Relaxed point defects in NiMg3O4 (Cmmm)

Each is one defect in a periodic cell, named by the atoms that it adds and removes. Nearby atoms may have rearranged, and its site needn't be the most stable one. Unless it was free, the lattice is the bulk crystal's, which may come from another functional.

One O vacancy (Mg36Ni12O47), relaxed in r2SCAN+U:
95
Lattice="8.3901 5.9269 0 -8.3901 5.9269 0 0 -5.9269 8.9203" pbc="T T T"
O -2.077 2.953 0.007
O 2.077 2.953 0.007
O -6.265 5.924 0.007
O 6.265 5.924 0.007
Ni 0 0.071 0.128
Mg -2.143 1.468 1.487
Mg 2.143 1.468 1.487
Mg -6.291 4.439 1.487
Mg -2.094 4.437 1.487
O 0 4.408 1.487
Mg 2.094 4.437 1.487
Mg 6.291 4.439 1.487
O -4.189 4.451 1.487
O 4.189 4.451 1.487
O -4.181 7.392 1.487
Mg -2.091 7.406 1.487
O 0 7.414 1.487
Mg 2.091 7.406 1.487
O 4.181 7.392 1.487
O 0 10.33 1.487
Ni 0 0.071 2.845
O -2.125 -0.002 2.966
O 2.125 -0.002 2.966
O -6.306 2.959 2.974
Ni -4.2 2.961 2.977
O -2.077 2.953 2.966
Mg 0 2.988 3.013
O 2.077 2.953 2.966
Ni 4.2 2.961 2.977
O 6.306 2.959 2.974
Mg -4.186 5.92 2.975
O -2.106 5.92 2.975
Ni 0 5.929 2.979
O 2.106 5.92 2.975
Mg 4.186 5.92 2.975
Mg 0 8.898 2.979
O 0 1.502 4.45
Mg -2.085 -1.477 4.453
O 0 -1.491 4.456
Mg 2.085 -1.477 4.453
Mg -6.294 1.482 4.464
O -4.196 1.467 4.459
Mg -2.093 1.474 4.455
Mg 2.093 1.474 4.455
O 4.196 1.467 4.459
Mg 6.294 1.482 4.464
Mg -2.1 4.446 4.469
O 0 4.439 4.468
Mg 2.1 4.446 4.469
O -4.194 4.455 4.46
O 4.194 4.455 4.46
O 0 7.42 4.464
Mg 0 -2.96 5.938
Mg -4.195 -0.001 5.947
O -2.113 0 5.943
Ni 0 0.001 5.924
O 2.113 0 5.943
Mg 4.195 -0.001 5.947
O -6.306 2.963 5.949
Ni -4.195 2.962 5.947
O -2.084 2.963 5.945
O 2.084 2.963 5.945
Ni 4.195 2.962 5.947
O 6.306 2.963 5.949
Mg 0 2.967 5.955
O -2.113 5.927 5.951
Ni 0 5.928 5.97
O 2.113 5.927 5.951
O 0 -4.425 7.444
O -4.194 -1.472 7.434
Mg -2.1 -1.481 7.425
O 0 -1.488 7.426
Mg 2.1 -1.481 7.425
O 4.194 -1.472 7.434
Mg -6.297 1.474 7.439
O -4.194 1.467 7.435
Mg -2.096 1.482 7.43
O 0 1.493 7.43
Mg 2.096 1.482 7.43
O 4.194 1.467 7.435
Mg 6.297 1.474 7.439
Mg -2.085 4.45 7.441
O 0 4.436 7.438
Mg 2.085 4.45 7.441
Mg 0 -2.939 8.88
Mg -4.186 -0.006 8.919
O -2.106 -0.007 8.919
Ni 0 0.002 8.915
O 2.106 -0.007 8.919
Mg 4.186 -0.006 8.919
Ni -4.19 2.961 8.917
O -2.084 2.959 8.919
Mg 0 2.971 8.915
O 2.084 2.959 8.919
Ni 4.19 2.961 8.917
